Crystal record: AgAl2O3Cl (Cm)

This crystal was built from AgGa2S3I (Cm; itself a constructed crystal) by replacing Ga by Al, then replacing S by O, then replacing I by Cl.

How was it computed?
We optimised the atoms and lattice with plane-wave r2SCAN in our DFT code, keeping the symmetry. For comparison we relaxed it with the hybrid HSE06 (our DFT code), PBEsol (our DFT code) and the machine-learned potential SevenNet-0.

Computing times, on virtual CPUs of a shared AMD EPYC server
Method | k-points | One run
r2SCAN (our DFT code) | 11×11×6 | 2.2 min on 1 CPU
PBEsol (our DFT code) | 11×11×6 | 80 s on 1 CPU
r2SCAN+D3(BJ) (VASP) | 11×11×6 | not given
MGGAC (VASP) | 11×11×6 | not given
HSE12 (our DFT code) | 10×10×6 | 2 min on 6 CPUs
HSE06 (our DFT code) | 10×10×6 | 92 s on 6 CPUs
SevenNet-0 | n/a | under 1 s on 1 CPU
One run is the wall time to compute the 7-atom cell from scratch, at fixed geometry with those k-points, plus any analysis of its bands, orbitals and charges, which differs between methods.

Where are the atoms?
The crystal is monoclinic (Cm). Its primitive cell in extended XYZ format, in Å:
7
Lattice="5.3071 -1.5438 0.0427 5.3071 1.5438 0.0427 -0.9046 0 6.2398" pbc="T T T"
O 5.916 0 2.038
O 3.056 0 2.463
O 10.012 0 4.156
Al 7.634 0 1.947
Al 4.695 0 3.308
Ag 0.108 0 0.105
Cl 7.18 0 6.036

Ag has 1 Cl at 2.67 and 3 O at 2.28 to 2.49 Å.

What does the calculation predict?
Property | r2SCAN | HSE06 | PBEsol | SevenNet-0
Band gap (eV) | 2.28 | 3.30 | 1.66 | n/a
Formation energy (eV/atom) | −2.305 | −2.185 | −2.084 | −2.130
Volume per atom (Å³) | 14.62 | 14.87 | 14.43 | 15.11
Bulk modulus (GPa) | n/a | 68 | 71 | n/a
Harmonic-mean electron mass (m_e) | 0.405 | 0.409 | 0.368 | n/a
Harmonic-mean hole mass (m_e) | n/a | 1.28 | n/a | n/a

In r2SCAN the gap is indirect; the valence edge is mainly Ag d and Cl p.

What is known of its stability?
At 0 K, r2SCAN finds no imaginary vibration at the zone centre, though SevenNet-0 finds it unstable, with imaginary vibration at the zone centre (down to 33i cm⁻¹).